Relaxed point defects in Ca3MoO6 (P21/c)

Each is one defect in a periodic cell, named by the atoms that it adds and removes. Nearby atoms may have rearranged, and its site needn't be the most stable one. Unless it was free, the lattice is the bulk crystal's, which may come from another functional.

O in place of one Ca atom (Ca23Mo8O49, charge -2), loosely relaxed in r2SCAN:
80
Lattice="-11.026 0 0.0413 -5.5107 5.8118 -7.9532 -5.5107 -5.8118 -7.9532" pbc="T T T"
Ca -16.581 0.005 -15.873
O -11.456 0.005 -14.445
Ca -13.765 -0.348 -14.15
Ca -19.852 -0.432 -14.109
O -17.289 0.296 -13.685
O -12.022 0.687 -13.238
O -10.156 -1.575 -12.47
O -15.636 -1.615 -12.446
O -14.988 0.994 -12.428
O -9.532 0.995 -12.418
Mo -16.559 0.025 -11.979
Ca -13.679 2.812 -11.971
Ca -19.3 -2.858 -11.92
Ca -13.756 -2.858 -11.939
Mo -10.926 0.012 -11.63
O -18.043 -1.054 -11.417
O -12.435 -1.096 -11.306
O -17.442 1.628 -11.335
O -11.92 1.504 -11.006
O -15.924 -0.253 -10.114
Ca -16.585 -2.517 -9.987
O -10.16 -0.33 -10.013
Ca -7.964 0.4 -9.953
Ca -11.103 -2.602 -9.872
Ca -13.743 0.309 -9.888
O -8.892 -3.165 -9.789
O -14.342 -3.123 -9.759
O -8.969 2.502 -9.761
O -14.377 2.604 -9.768
Ca -11.116 3.323 -9.795
Ca -16.603 3.407 -9.641
O -7.505 4.441 -8.555
O -6.711 -3.815 -8.467
O -12.777 -1.273 -8.498
O -7.362 -1.222 -8.473
O -12.896 4.527 -8.517
O -6.736 1.866 -8.36
O -12.136 -3.88 -8.327
O -12.17 1.924 -8.271
Mo -8.254 -2.854 -7.998
Mo -13.785 2.876 -7.962
Mo -8.321 2.879 -7.975
Mo -13.73 -2.864 -7.943
Ca -16.516 -0.003 -7.885
Ca -11.002 0.014 -7.895
O -9.848 -1.894 -7.57
O -15.396 3.773 -7.586
O -9.923 3.882 -7.568
O -14.562 -4.453 -7.487
O -9.191 -4.505 -7.477
O -15.296 -1.864 -7.545
O -14.609 1.198 -7.461
O -9.207 1.286 -7.334
Ca -5.457 -3.544 -6.496
O -7.623 -2.603 -6.212
O -7.687 3.207 -6.174
O -13.216 3.255 -6.159
O -13.104 -2.547 -6.137
Ca -10.913 -3.252 -6.027
Ca -10.975 2.548 -5.956
Ca -5.488 2.592 -5.988
Ca -8.34 -0.347 -5.888
Ca -13.853 -0.337 -5.847
O -11.665 0.308 -5.756
O -6.167 0.343 -5.759
O -10.045 -1.588 -4.592
O -4.574 -1.559 -4.562
O -3.993 1.089 -4.453
O -9.465 1.06 -4.382
Ca -13.8 -2.924 -3.971
Mo -5.48 -0.012 -3.965
Mo -10.991 -0.026 -3.949
O -12.585 -1.013 -3.543
O -7.052 -1.039 -3.548
O -11.952 1.619 -3.444
O -6.459 1.589 -3.392
O -10.369 -0.293 -2.23
O -4.819 -0.254 -2.182
Ca -8.214 0.393 -2.001
Ca -2.495 0.428 -1.945

O in place of one Ca atom (Ca23Mo8O49, charge -4), loosely relaxed in r2SCAN:
80
Lattice="-11.026 0 0.0413 -5.5107 5.8118 -7.9532 -5.5107 -5.8118 -7.9532" pbc="T T T"
O -21.522 -0.229 -15.484
Ca -19.806 -0.595 -14.191
Ca -14.119 -0.392 -13.94
O -17.092 0.313 -13.679
O -12.109 0.37 -13.394
O -9.654 1.062 -12.569
O -15.674 -1.608 -12.436
O -10.117 -1.54 -12.427
O -14.983 1.021 -12.216
Ca -19.275 -2.843 -11.938
Mo -16.62 0.059 -11.881
Mo -11.119 0.105 -11.882
Ca -13.897 -2.888 -11.841
O -12.537 -1.14 -11.375
O -18.053 -1.075 -11.334
O -17.615 1.515 -11.341
O -12.014 1.607 -11.087
O -15.912 -0.277 -10.073
O -10.342 -0.227 -10.127
Ca -11.079 -2.497 -9.988
Ca -13.745 0.314 -9.977
Ca -16.639 -2.498 -9.918
Ca -8.168 0.339 -9.893
O -8.884 -3.126 -9.79
O -8.971 2.57 -9.83
Ca -11.12 3.324 -9.821
O -14.465 -3.251 -9.699
O -14.335 2.686 -9.63
Ca -16.441 3.989 -8.891
O -12.751 -1.33 -8.626
O -7.616 4.55 -8.553
O -6.782 -3.888 -8.55
O -12.076 -3.832 -8.449
O -7.296 -1.223 -8.41
O -6.722 1.995 -8.36
O -12.989 4.522 -8.351
O -11.987 1.959 -8.253
Mo -8.236 -2.876 -7.954
Ca -11.04 -0.017 -7.971
Mo -8.318 2.919 -8.043
Ca -11.123 -5.791 -7.93
Mo -13.718 -2.805 -7.935
Ca -16.434 0.098 -7.881
Mo -13.669 2.678 -7.867
O -14.248 0.843 -7.67
O -15.357 -1.961 -7.572
O -9.794 -1.841 -7.609
O -9.967 3.894 -7.625
O -9.163 1.238 -7.518
O -9.234 -4.478 -7.433
O -14.157 -4.394 -7.228
O -15.302 3.115 -7.131
Ca -5.396 -4.061 -6.752
O -7.618 -2.681 -6.194
O -13.006 -2.361 -6.152
O -7.864 3.216 -6.162
Ca -10.915 -3.218 -6.132
O -13.01 3.135 -6.108
Ca -8.353 -0.346 -5.998
Ca -10.835 2.513 -6.005
O -11.646 0.324 -5.824
O -6.152 0.333 -5.77
Ca -13.812 -0.281 -5.743
Ca -5.751 2.654 -5.581
O -10.059 -1.578 -4.764
O -9.498 1.084 -4.555
O -4.542 -1.497 -4.501
O -4.005 1.121 -4.385
Ca -13.805 -2.942 -4.042
Mo -11.004 -0.033 -4.031
Mo -5.512 -0.022 -3.961
Ca -8.291 -2.891 -3.943
O -12.62 -0.943 -3.618
O -7.08 -0.992 -3.513
O -6.479 1.66 -3.484
O -11.919 1.6 -3.427
O -10.172 -0.369 -2.448
O -4.904 -0.207 -2.162
Ca -2.588 0.473 -2.025
Ca -8.167 0.395 -1.825

O in place of one Ca atom (Ca23Mo8O49, charge +1, atomic moments summing to 0.9 μB), loosely relaxed in r2SCAN:
80
Lattice="-11.026 0 0.0413 -5.5107 5.8118 -7.9532 -5.5107 -5.8118 -7.9532" pbc="T T T"
Ca -19.471 -0.438 -13.864
Ca -13.79 -0.392 -13.912
O -17.229 0.334 -13.695
O -11.661 0.308 -13.608
O -15.63 -1.579 -12.464
O -10.094 -1.645 -12.421
O -14.954 1.016 -12.4
O -9.443 0.997 -12.349
Ca -13.796 -2.88 -11.91
Mo -16.526 0.026 -11.923
Mo -11.027 0.016 -11.904
Ca -8.328 2.904 -11.832
O -18.075 -0.997 -11.462
O -12.562 -1.045 -11.415
O -17.395 1.693 -11.396
O -11.93 1.61 -11.303
Ca -11.038 -2.564 -10.068
O -10.328 -0.347 -10.091
O -15.902 -0.247 -10.12
Ca -8.153 0.356 -9.965
Ca -13.683 0.458 -10.004
Ca -16.653 -2.488 -9.948
Ca -11.167 3.279 -9.802
O -14.479 -3.233 -9.706
O -8.751 -3.239 -9.709
O -9 2.524 -9.706
O -14.382 2.649 -9.727
Ca -16.595 3.343 -9.634
O -7.341 -1.456 -8.49
O -12.842 -1.226 -8.531
O -7.378 4.403 -8.533
O -6.757 1.81 -8.389
O -12.839 4.529 -8.428
O -6.06 -4.234 -8.327
O -12.367 -3.936 -8.344
O -12.226 1.877 -8.327
O -16.181 -5.196 -8.075
Mo -13.747 -2.688 -8.066
Ca -10.979 0.077 -7.954
Ca -11.014 -5.783 -7.893
Mo -8.503 -2.828 -7.883
Ca -5.51 0 -7.945
Mo -13.805 2.908 -7.901
Mo -8.28 2.894 -7.949
O -8.927 -4.615 -7.566
O -10.065 -2.049 -7.554
O -15.399 -1.946 -7.607
O -15.011 -4.714 -7.456
O -15.341 3.866 -7.514
O -9.849 3.918 -7.532
O -14.685 1.26 -7.374
O -9.171 1.245 -7.335
O -13.398 -2.714 -6.195
O -7.638 -2.667 -6.237
O -13.142 3.189 -6.113
O -7.655 3.168 -6.141
Ca -5.372 -3.287 -5.966
Ca -10.921 2.531 -6.012
Ca -5.43 2.581 -5.975
Ca -13.895 -0.299 -5.781
Ca -8.29 -0.217 -5.77
O -11.702 0.283 -5.777
O -6.08 0.305 -5.753
Ca -11.184 -3.193 -5.7
O -10.012 -1.525 -4.701
O -4.607 -1.594 -4.519
O -9.548 1.137 -4.416
O -3.969 1.062 -4.321
Ca -8.292 -2.88 -3.975
Mo -11.014 0.005 -3.971
Mo -5.499 0.005 -3.93
Ca -13.731 2.901 -3.946
O -12.595 -1.034 -3.62
O -7.089 -0.998 -3.566
O -6.489 1.589 -3.403
O -11.953 1.564 -3.309
O -10.288 -0.425 -2.335
O -4.866 -0.276 -2.151
Ca -8.179 0.319 -1.956
Ca -2.575 0.297 -1.959

O in place of one Ca atom (Ca23Mo8O49, charge -1, atomic moments summing to 0.9 μB), loosely relaxed in r2SCAN:
80
Lattice="-11.026 0 0.0413 -5.5107 5.8118 -7.9532 -5.5107 -5.8118 -7.9532" pbc="T T T"
O -11.542 -0.071 -14.689
Ca -19.633 -0.383 -14.108
Ca -14.073 -0.411 -13.997
O -17.258 0.287 -13.689
O -12.04 0.455 -13.538
O -10.135 -1.502 -12.589
O -15.6 -1.577 -12.457
O -9.611 1.072 -12.547
O -15.007 1.02 -12.368
Ca -8.285 -2.86 -11.954
Mo -16.589 0.034 -11.927
Ca -13.751 2.875 -11.924
Ca -8.3 2.91 -11.919
Mo -10.888 0.008 -11.669
O -18.081 -1.029 -11.43
O -12.419 -1.05 -11.382
O -17.46 1.635 -11.32
O -11.916 1.514 -11.206
O -10.122 -0.356 -10.08
O -15.949 -0.263 -10.098
Ca -16.589 -2.556 -9.914
Ca -13.742 0.31 -9.918
Ca -7.93 0.385 -9.86
O -14.337 -3.107 -9.759
Ca -11.085 -2.62 -9.818
O -9.001 2.45 -9.75
O -14.389 2.587 -9.751
Ca -11.13 3.31 -9.835
O -8.853 -3.176 -9.749
Ca -16.587 3.398 -9.652
O -7.492 4.38 -8.665
O -12.759 -1.281 -8.522
O -12.884 4.535 -8.494
O -6.682 -3.867 -8.356
O -7.304 -1.282 -8.439
O -12.145 -3.89 -8.291
O -12.186 1.903 -8.343
O -6.71 1.865 -8.338
Mo -8.303 2.892 -7.973
Mo -13.733 -2.867 -7.936
Mo -8.221 -2.904 -7.938
Ca -10.992 0.022 -7.91
Ca -5.478 -0.002 -7.901
Mo -13.782 2.877 -7.942
O -15.358 3.821 -7.588
O -14.615 -4.432 -7.494
O -9.799 -1.873 -7.534
O -15.281 -1.837 -7.53
O -9.894 3.904 -7.541
O -9.206 -4.506 -7.425
O -14.637 1.238 -7.404
O -9.184 1.283 -7.344
Ca -5.377 -3.368 -6.277
O -13.175 3.231 -6.151
O -7.655 3.253 -6.184
O -13.131 -2.565 -6.123
O -7.597 -2.628 -6.141
Ca -10.928 -3.239 -6.022
Ca -5.455 2.566 -6.035
Ca -8.371 -0.363 -5.898
Ca -10.949 2.539 -5.94
Ca -13.838 -0.334 -5.831
O -11.654 0.317 -5.773
O -6.193 0.34 -5.739
O -10.072 -1.584 -4.56
O -4.625 -1.589 -4.586
O -4.008 1.091 -4.451
O -9.466 1.061 -4.375
Mo -11.01 -0.004 -3.956
Mo -5.5 -0.002 -3.958
Ca -8.219 2.927 -3.985
O -12.622 -0.974 -3.594
O -7.062 -1.018 -3.499
O -11.96 1.648 -3.442
O -6.441 1.595 -3.351
O -10.429 -0.264 -2.222
O -4.776 -0.286 -2.204
Ca -8.264 0.392 -1.971
Ca -2.47 0.424 -1.943
Ca -5.545 0.005 -0.018

O in place of one Ca atom (Ca23Mo8O49, charge -3, atomic moments summing to 0.8 μB), loosely relaxed in r2SCAN:
80
Lattice="-11.026 0 0.0413 -5.5107 5.8118 -7.9532 -5.5107 -5.8118 -7.9532" pbc="T T T"
O -21.539 -0.129 -15.466
Ca -19.668 -0.518 -14.106
Ca -14.077 -0.398 -13.963
O -17.231 0.311 -13.679
O -12.038 0.304 -13.452
O -9.633 1.077 -12.581
O -15.668 -1.587 -12.483
O -10.09 -1.544 -12.425
O -15.017 1.024 -12.286
Ca -13.882 -2.88 -11.876
Mo -16.627 0.049 -11.895
Mo -11.102 0.079 -11.891
Ca -13.818 2.919 -11.889
O -18.075 -1.07 -11.362
O -12.532 -1.127 -11.373
O -17.575 1.533 -11.319
O -12.012 1.594 -11.139
O -15.917 -0.288 -10.095
O -10.323 -0.227 -10.134
Ca -11.069 -2.506 -9.978
Ca -13.75 0.324 -9.978
Ca -16.648 -2.511 -9.92
Ca -8.142 0.338 -9.887
O -8.871 -3.148 -9.772
O -8.958 2.585 -9.804
Ca -11.124 3.311 -9.836
O -14.439 -3.163 -9.736
O -14.384 2.672 -9.637
Ca -16.432 3.88 -9.027
O -12.77 -1.31 -8.594
O -6.757 -3.885 -8.484
O -7.537 4.543 -8.498
O -12.066 -3.818 -8.404
O -7.301 -1.24 -8.404
O -6.709 1.981 -8.381
O -12.997 4.526 -8.376
O -12.023 1.96 -8.269
Mo -13.723 -2.804 -7.964
Ca -11.023 -0.005 -7.973
Mo -8.306 2.913 -8.021
Ca -11.115 -5.798 -7.926
Mo -8.24 -2.892 -7.942
Ca -16.451 0.079 -7.895
Mo -13.692 2.714 -7.858
O -9.788 -1.841 -7.577
O -14.309 0.908 -7.625
O -9.94 3.904 -7.617
O -14.306 -4.477 -7.471
O -15.349 -1.942 -7.538
O -9.154 1.246 -7.499
O -9.244 -4.483 -7.414
O -15.324 3.263 -7.162
Ca -5.414 -3.861 -6.595
O -7.592 -2.688 -6.172
O -13.09 -2.486 -6.152
O -7.821 3.194 -6.158
Ca -10.929 -3.235 -6.116
O -13.023 3.15 -6.106
Ca -8.352 -0.364 -5.993
Ca -10.847 2.507 -6.008
Ca -13.832 -0.328 -5.761
O -11.669 0.301 -5.818
O -6.155 0.311 -5.769
Ca -5.694 2.614 -5.594
O -10.072 -1.585 -4.72
O -9.503 1.08 -4.557
O -4.573 -1.542 -4.499
O -4.006 1.092 -4.409
Ca -13.793 -2.942 -3.989
Mo -10.997 -0.03 -4.025
Mo -5.516 -0.037 -3.963
Ca -13.76 2.933 -3.974
O -12.61 -0.963 -3.598
O -7.083 -0.996 -3.504
O -6.478 1.649 -3.471
O -11.929 1.594 -3.423
O -10.19 -0.307 -2.404
O -4.886 -0.221 -2.169
Ca -2.563 0.444 -1.986
Ca -8.146 0.444 -1.859

O in place of one Mo atom (Ca24Mo7O49, charge +2), loosely relaxed in r2SCAN:
80
Lattice="-11.026 0 0.0413 -5.5107 5.8118 -7.9532 -5.5107 -5.8118 -7.9532" pbc="T T T"
Ca -13.871 -0.272 -13.98
Ca -19.422 -0.531 -13.617
O -17.294 0.374 -13.556
O -9.379 1.483 -13.419
O -15.558 -1.489 -12.696
O -15.041 1.127 -12.314
O -10.036 -1.771 -12.239
Ca -19.169 2.798 -11.979
O -12.238 -1.012 -11.947
O -10.847 -0.625 -11.778
Mo -16.484 -0.034 -11.837
Ca -13.936 -2.762 -11.687
O -12.192 2.095 -11.455
O -18.025 -1.126 -11.364
O -17.457 1.46 -11.108
O -10.548 -0.501 -10.36
Ca -13.318 0.557 -10.321
O -15.63 -0.57 -10.217
Ca -10.843 -2.938 -9.978
Ca -11.071 3.186 -9.893
Ca -8.182 0.22 -9.754
O -8.798 2.495 -9.808
O -8.478 -3.205 -9.729
Ca -16.79 3.197 -9.726
Ca -16.78 -2.561 -9.569
O -14.693 2.304 -9.483
O -14.702 -3.588 -9.38
O -12.921 -1.39 -8.92
O -12.947 4.344 -8.746
O -12.326 -3.99 -8.359
O -12.309 1.74 -8.389
O -7.284 4.406 -8.431
O -7.274 -1.328 -8.261
O -6.739 1.77 -8.202
Ca -16.207 0.14 -8.055
O -6.755 -4.122 -7.96
Mo -13.703 -2.721 -7.967
Mo -8.292 2.864 -7.976
Mo -8.448 -2.826 -7.87
O -10.047 -1.961 -7.902
Mo -13.791 2.846 -7.885
O -9.854 3.905 -7.751
Ca -11.282 5.658 -7.769
Ca -11.324 -0.139 -7.556
O -9.35 -4.521 -7.513
O -9.343 1.186 -7.524
O -15.264 -1.868 -7.409
O -15.274 4.006 -7.34
O -14.661 1.425 -6.972
O -14.572 -4.483 -6.87
O -6.533 -4.885 -6.701
O -12.91 -2.295 -6.296
O -12.892 3.336 -6.227
O -8.072 -2.562 -6.095
Ca -10.723 2.557 -6.075
O -7.898 3.054 -6.115
Ca -10.854 -3.354 -6.022
Ca -5.558 2.597 -5.952
Ca -8.173 -0.079 -5.915
O -5.832 0.251 -5.807
Ca -14.057 -0.325 -5.627
Ca -5.825 -3.058 -5.494
O -11.984 0.68 -5.443
O -10.236 -1.348 -5.001
O -9.56 1.17 -4.355
O -4.491 -1.533 -4.209
O -3.948 1.128 -4.095
Ca -13.309 2.605 -4.047
Mo -11.001 -0.018 -3.91
Mo -5.521 0.044 -3.934
O -7.156 -0.867 -3.844
Ca -8.61 -2.597 -3.684
O -6.568 1.705 -3.573
O -12.511 -1.12 -3.436
O -11.793 1.351 -2.816
O -10.026 -0.733 -2.397
O -5.197 -0.09 -2.064
Ca -7.964 0.375 -2.102
Ca -2.781 0.225 -1.885
Ca -10.611 0.159 -0.268

O in place of one Mo atom (Ca24Mo7O49, charge +4, atomic moments summing to 1.7 μB), loosely relaxed in r2SCAN:
80
Lattice="-11.026 0 0.0413 -5.5107 5.8118 -7.9532 -5.5107 -5.8118 -7.9532" pbc="T T T"
Ca -16.793 -0.153 -15.673
O -11.927 0.997 -14.516
Ca -13.821 -0.242 -13.951
O -9.477 1.49 -13.602
Ca -19.442 -0.64 -13.529
O -17.378 0.426 -13.532
O -15.567 -1.457 -12.731
O -15.064 1.137 -12.307
O -10.156 -1.824 -12.224
Ca -19.166 2.783 -11.993
O -12.314 -0.889 -11.945
O -10.898 -0.606 -11.816
Mo -16.513 -0.047 -11.849
Ca -13.939 -2.75 -11.701
O -12.152 2.216 -11.59
O -18.032 -1.172 -11.396
O -17.507 1.406 -11.067
O -10.583 -0.418 -10.432
Ca -13.432 0.567 -10.277
O -15.634 -0.571 -10.226
Ca -10.78 -2.95 -10.053
O -8.743 2.517 -9.79
Ca -11.008 3.228 -9.822
O -8.424 -3.249 -9.718
Ca -8.177 0.205 -9.725
Ca -16.823 3.14 -9.736
Ca -16.758 -2.581 -9.546
O -14.677 2.343 -9.506
O -14.653 -3.559 -9.406
O -12.908 -1.33 -8.959
O -12.911 4.348 -8.717
O -12.302 1.734 -8.432
O -7.24 4.427 -8.378
O -12.314 -3.967 -8.333
O -7.243 -1.35 -8.241
O -6.719 1.77 -8.156
Ca -16.216 0.116 -8.064
Mo -13.66 -2.67 -8.041
O -10.054 -1.963 -7.977
Mo -8.463 -2.821 -7.878
Mo -13.778 2.857 -7.888
Mo -8.275 2.859 -7.944
O -6.601 -4 -7.771
O -9.843 3.905 -7.769
O -9.281 -4.533 -7.517
Ca -11.323 -0.132 -7.515
O -9.339 1.192 -7.521
O -15.257 -1.9 -7.417
O -15.25 4.01 -7.315
O -14.654 1.404 -7.005
O -14.477 -4.532 -6.853
O -12.92 -2.272 -6.333
O -12.883 3.316 -6.225
Ca -10.877 -3.341 -6.07
O -8.157 -2.519 -6.087
Ca -10.707 2.565 -6.08
O -7.901 3.046 -6.094
Ca -5.54 2.53 -6.001
Ca -8.194 -0.04 -5.887
O -5.823 0.127 -5.798
Ca -5.845 -2.684 -5.728
Ca -14.065 -0.33 -5.63
O -12.03 0.746 -5.364
O -10.286 -1.315 -5.063
O -9.579 1.169 -4.32
O -4.438 -1.545 -4.178
O -3.98 1.15 -4.093
Ca -13.218 2.499 -4.04
Mo -11.019 -0.028 -3.891
Mo -5.501 0.035 -3.904
O -7.086 -1.034 -3.783
Ca -8.754 -2.557 -3.737
O -6.599 1.622 -3.594
O -12.513 -1.169 -3.447
O -11.781 1.248 -2.678
O -10.01 -0.809 -2.422
Ca -7.981 0.33 -2.103
O -5.189 -0.091 -2.036
Ca -2.812 0.15 -1.868
Ca -10.735 0.056 -0.312

O in place of one Mo atom (Ca24Mo7O49, charge -2), loosely relaxed in r2SCAN:
80
Lattice="-11.026 0 0.0413 -5.5107 5.8118 -7.9532 -5.5107 -5.8118 -7.9532" pbc="T T T"
Ca -16.601 0.015 -15.785
O -11.317 0.315 -14.011
Ca -20.105 -0.471 -13.669
O -17.314 0.364 -13.633
Ca -13.351 -0.256 -13.52
O -15.81 -1.676 -12.468
O -10.019 -2.054 -12.444
O -15.008 0.966 -12.298
Mo -16.615 -0.039 -11.958
O -9.538 1.047 -11.969
O -12.845 -1.125 -11.459
O -10.796 0.535 -11.451
O -18.135 -1.036 -11.356
O -17.516 1.59 -11.283
O -11.724 1.643 -11.305
Ca -11.117 -2.317 -10.494
O -15.94 -0.277 -10.1
O -10.445 0.014 -10.105
Ca -13.722 0.248 -10.019
Ca -8.07 0.421 -9.871
Ca -16.662 -2.457 -9.816
O -8.865 2.677 -9.759
Ca -16.592 3.193 -9.845
Ca -11.081 3.333 -9.765
O -14.471 -3.278 -9.714
O -8.904 -3.157 -9.746
O -14.358 2.532 -9.726
O -12.851 4.499 -8.568
O -7.332 4.528 -8.536
O -6.733 -3.875 -8.39
O -12.154 -3.825 -8.431
O -7.344 -1.254 -8.391
O -12.944 -1.237 -8.393
O -12.194 1.905 -8.278
O -6.72 1.897 -8.313
Mo -13.75 -2.944 -7.973
Mo -8.324 -2.934 -7.972
Mo -8.288 2.987 -7.962
Ca -16.48 0.017 -7.924
Ca -11.102 -0.027 -7.875
Mo -13.767 2.938 -7.91
O -15.374 3.916 -7.606
O -9.921 3.894 -7.644
O -15.362 -1.914 -7.535
O -9.798 -1.81 -7.504
O -9.211 1.305 -7.456
O -14.579 -4.53 -7.375
O -9.226 -4.485 -7.379
O -14.699 1.357 -7.277
O -7.744 3.247 -6.167
O -13.103 3.334 -6.183
Ca -5.457 -3.299 -6.071
O -7.665 -2.686 -6.119
O -13.147 -2.634 -6.126
Ca -8.307 -0.4 -6.055
Ca -10.925 2.511 -6.099
Ca -10.949 -3.243 -6.044
Ca -13.935 -0.437 -5.975
Ca -5.506 2.581 -6.044
O -6.071 0.259 -5.768
O -11.764 0.317 -5.705
O -10.128 -1.661 -4.594
O -4.578 -1.661 -4.539
O -9.477 0.952 -4.514
O -3.833 0.845 -4.253
Ca -8.328 -2.902 -3.959
Mo -10.993 -0.038 -3.953
Mo -5.472 -0.047 -3.976
Ca -13.658 2.818 -4.007
Ca -8.405 2.887 -3.972
Ca -13.742 -2.881 -3.939
O -12.524 -1.066 -3.45
O -6.994 -1.142 -3.529
O -6.501 1.516 -3.515
O -11.852 1.518 -3.246
O -10.188 -0.425 -2.264
O -4.939 -0.257 -2.113
Ca -8.036 0.343 -2.059
Ca -2.729 0.34 -2.061
Ca -10.974 0.084 -0.17

O in place of one Mo atom (Ca24Mo7O49, charge -4), loosely relaxed in r2SCAN:
80
Lattice="-11.026 0 0.0413 -5.5107 5.8118 -7.9532 -5.5107 -5.8118 -7.9532" pbc="T T T"
Ca -16.795 -0.065 -15.766
Ca -13.673 -0.203 -13.992
O -11.504 0.102 -14.026
O -17.316 0.428 -13.577
Ca -20.108 -0.446 -13.537
O -15.603 -1.53 -12.64
O -15.014 1.115 -12.453
O -9.842 -2.167 -12.356
O -9.286 1.122 -12.107
Ca -19.109 2.846 -11.952
Ca -13.875 -2.82 -11.871
Mo -16.514 0.033 -11.922
O -17.945 -1.117 -11.366
O -12.485 -1.224 -11.286
O -11.382 -0.284 -11.26
O -12.305 2.128 -11.285
O -17.367 1.543 -11.087
Ca -10.821 -2.681 -10.292
O -15.637 -0.371 -10.207
Ca -8.44 0.247 -10.222
Ca -13.398 0.512 -10.098
O -10.724 -0.371 -9.947
Ca -11.07 3.191 -9.877
O -8.664 -3.183 -9.829
Ca -16.63 -2.445 -9.761
O -8.757 2.642 -9.753
O -14.472 -3.256 -9.713
Ca -16.738 3.29 -9.679
O -14.65 2.41 -9.554
O -12.931 4.41 -8.793
O -12.149 -3.789 -8.477
O -6.699 -3.911 -8.366
O -7.269 -1.227 -8.414
O -7.334 4.532 -8.445
O -13.13 -1.144 -8.332
O -12.262 1.852 -8.302
O -6.685 1.923 -8.151
Ca -16.394 -5.673 -8.087
Ca -16.329 0.121 -8.073
Mo -8.184 -2.864 -7.977
Mo -13.812 -2.904 -7.904
Mo -13.8 2.949 -7.894
Mo -8.293 2.9 -7.948
O -9.797 -1.872 -7.739
Ca -11.207 -0.12 -7.713
O -9.901 3.928 -7.688
O -9.259 -4.568 -7.585
O -15.423 -2.005 -7.472
O -9.283 1.288 -7.457
O -15.364 3.965 -7.528
O -14.468 -4.582 -7.377
O -14.67 1.436 -7.063
O -12.984 3.501 -6.266
Ca -10.813 -3.307 -6.218
O -13.019 -2.559 -6.16
O -7.792 -2.721 -6.145
Ca -10.846 2.587 -6.088
O -7.823 3.221 -6.12
Ca -8.201 -0.314 -6.008
Ca -14.024 -0.442 -5.912
O -5.888 0.248 -5.871
Ca -5.532 2.675 -5.927
O -11.952 0.552 -5.588
Ca -5.622 -3.702 -5.212
O -10.219 -1.436 -4.944
O -9.482 1.079 -4.516
O -4.58 -1.687 -4.386
O -3.818 0.809 -4.149
Ca -13.495 2.682 -4.128
Mo -5.498 -0.059 -4.032
Mo -10.998 0.019 -3.952
Ca -8.596 -2.667 -3.761
O -7.197 -0.876 -3.849
O -6.467 1.624 -3.651
O -12.47 -1.035 -3.359
O -11.711 1.548 -3.131
O -10.065 -0.547 -2.354
O -5.175 -0.237 -2.124
Ca -7.973 0.455 -2.108
Ca -2.871 0.31 -1.905

O in place of one Mo atom (Ca24Mo7O49, charge -6), loosely relaxed in r2SCAN:
80
Lattice="-11.026 0 0.0413 -5.5107 5.8118 -7.9532 -5.5107 -5.8118 -7.9532" pbc="T T T"
O -11.329 0.248 -14.188
Ca -13.448 -0.194 -13.935
Ca -20.122 -0.376 -13.603
O -17.331 0.377 -13.603
Ca -11.165 2.034 -12.952
O -15.717 -1.62 -12.624
O -15.012 1.09 -12.466
O -9.875 -2.066 -12.43
O -9.219 1.198 -12.161
Mo -16.492 -0.007 -11.944
O -13.078 -1.065 -11.821
O -11.869 -0.263 -11.576
O -17.962 -1.089 -11.312
O -17.333 1.597 -11.189
O -12.34 2.282 -11.132
Ca -10.96 -1.994 -10.453
O -15.668 -0.341 -10.214
Ca -8.326 0.377 -10.191
Ca -13.371 0.476 -10.172
O -14.478 -3.343 -9.778
O -8.863 -3.1 -9.764
Ca -16.581 -2.43 -9.779
O -8.594 2.727 -9.743
Ca -10.918 2.881 -9.708
Ca -16.802 3.301 -9.693
O -10.304 0.011 -9.59
O -14.686 2.386 -9.523
O -12.818 -1.403 -8.788
O -12.906 4.369 -8.72
O -6.751 -3.94 -8.536
O -12.091 -3.922 -8.428
O -7.34 4.592 -8.373
O -7.223 -1.271 -8.348
O -12.303 1.794 -8.181
O -6.649 1.911 -8.162
Ca -16.332 0.132 -8.079
Mo -13.68 -2.915 -7.993
Mo -8.206 -2.895 -7.974
Mo -13.828 2.934 -7.888
Mo -8.259 2.906 -7.877
Ca -11.204 5.676 -7.792
Ca -11.17 -0.194 -7.712
O -9.22 -4.625 -7.561
O -15.2 -1.839 -7.596
O -9.917 3.847 -7.647
O -14.42 -4.568 -7.505
O -9.722 -1.893 -7.509
O -15.379 3.964 -7.539
O -9.207 1.35 -7.355
O -14.708 1.403 -7.051
O -12.962 -2.447 -6.257
Ca -10.797 -3.393 -6.174
O -13.063 3.443 -6.206
O -7.71 -2.825 -6.127
Ca -8.153 -0.417 -6.065
Ca -10.963 2.506 -6.093
O -7.679 3.229 -6.119
Ca -14.138 -0.424 -5.851
O -5.881 0.233 -5.855
Ca -5.469 2.602 -5.937
O -12.012 0.452 -5.583
O -10.33 -1.558 -4.851
O -9.521 0.967 -4.653
O -4.575 -1.658 -4.438
O -3.839 0.84 -4.096
Ca -13.558 -2.9 -4.046
Mo -5.531 -0.051 -3.964
Mo -11.029 -0.006 -3.985
Ca -13.573 2.77 -4.007
Ca -8.434 2.832 -3.997
O -7.264 -0.804 -3.877
Ca -8.639 -2.627 -3.69
O -6.402 1.646 -3.57
O -12.514 -0.972 -3.272
O -11.671 1.607 -3.225
O -10.034 -0.559 -2.385
O -5.185 -0.404 -2.119
Ca -7.919 0.423 -2.014
Ca -2.928 0.344 -1.85
Ca -10.849 0.192 -0.266
